Relaxed structures from a DFT study of the aqueous cleavage of the Ta-O bond of TaO(OH)2-OTaO(OH)2 (a cluster model of Ta2O5) by NH3; 3 further explicit waters

They can include metastable forms and fragments. Learned potentials proposed many of the starting structures.

The reactants' complex (13 H, 1 N, 10 O and 2 Ta atoms, singlet), relaxed in B3LYP-D4 in a continuum of water:
26
pbc="F F F"
O 0.703 -1.517 -3.033
Ta -0.034 -1.523 -1.414
O -2.044 -1.321 -1.57
O -0.288 -3.466 -1.108
O -0.076 0.354 -0.873
Ta -0.498 1.667 0.506
O 0.121 -0.1 1.769
O -1.32 2.188 2.237
O -1.385 2.995 -0.639
N 3.053 0.673 -0.178
O 1.084 2.497 0.656
O 1.434 -1.602 0.032
O -2.521 0.42 0.384
H -2.563 -2.131 -1.684
H -0.638 -3.809 -0.272
H -2.022 1.66 2.643
H 0.495 0.084 2.644
H -2.292 2.821 -0.932
H 2.551 -0.246 -0.105
H 3.334 0.835 -1.15
H 3.889 0.67 0.415
H 2.395 1.433 0.13
H 1.791 -2.477 0.245
H 0.722 -0.742 1.291
H -3.378 0.871 0.377
H -2.514 -0.237 -0.369

The products' complex (13 H, 1 N, 10 O and 2 Ta atoms, singlet), relaxed in B3LYP-D4 in a continuum of water:
26
pbc="F F F"
O 2.073 0.495 -1.751
Ta 2.162 -1.248 -1.361
O 1.834 -1.538 0.618
O 2.412 -2.345 -3.004
O 0.189 -1.675 -1.48
Ta -0.919 1.545 0.85
O -0.727 2.74 2.35
O -2.279 2.626 -0.035
O 0.577 2.043 -0.208
N -2.784 0.605 1.879
O -0.132 -0.038 1.595
O 4.085 -1.467 -1.013
O -1.518 0.101 -0.738
H 2.62 -1.479 1.183
H 1.624 -2.534 -3.535
H -3.128 2.438 -0.458
H -3.229 -0.094 1.278
H 1.167 1.489 -0.799
H -2.534 0.124 2.748
H -0.128 -2.575 -1.313
H 0.603 -0.61 1.229
H -3.505 1.293 2.114
H 4.478 -2.299 -0.71
H -0.19 2.54 3.131
H -0.854 -0.618 -1.024
H -1.896 0.481 -1.546

An intermediate (13 H, 1 N, 10 O and 2 Ta atoms, singlet), relaxed in B3LYP-D4 in a continuum of water:
26
pbc="F F F"
O 0.291 3.5 -0.849
Ta 0.781 2.068 0.078
O 2.228 1.073 -0.956
O -0.398 1.907 1.707
O -0.362 0.608 -0.648
Ta -0.815 -1.192 -1.048
O -1.659 -0.865 -2.771
O -0.541 -3.09 -1.385
O -2.335 -1.335 0.085
N 0.411 -1.633 0.891
O 1.244 -1.085 -1.893
O 2.209 2.832 1.208
O -2.671 0.503 1.964
H 3.159 1.296 -0.818
H -0.208 2.49 2.456
H 0.241 -3.655 -1.441
H -2.531 -0.655 0.798
H 1.422 -1.647 0.729
H 0.168 -2.535 1.308
H 0.242 -0.921 1.607
H 1.774 -0.277 -1.565
H 1.823 -1.863 -1.891
H 2.711 2.289 1.833
H -1.933 0.02 -3.057
H -3.406 1.107 1.781
H -1.847 1.059 1.876
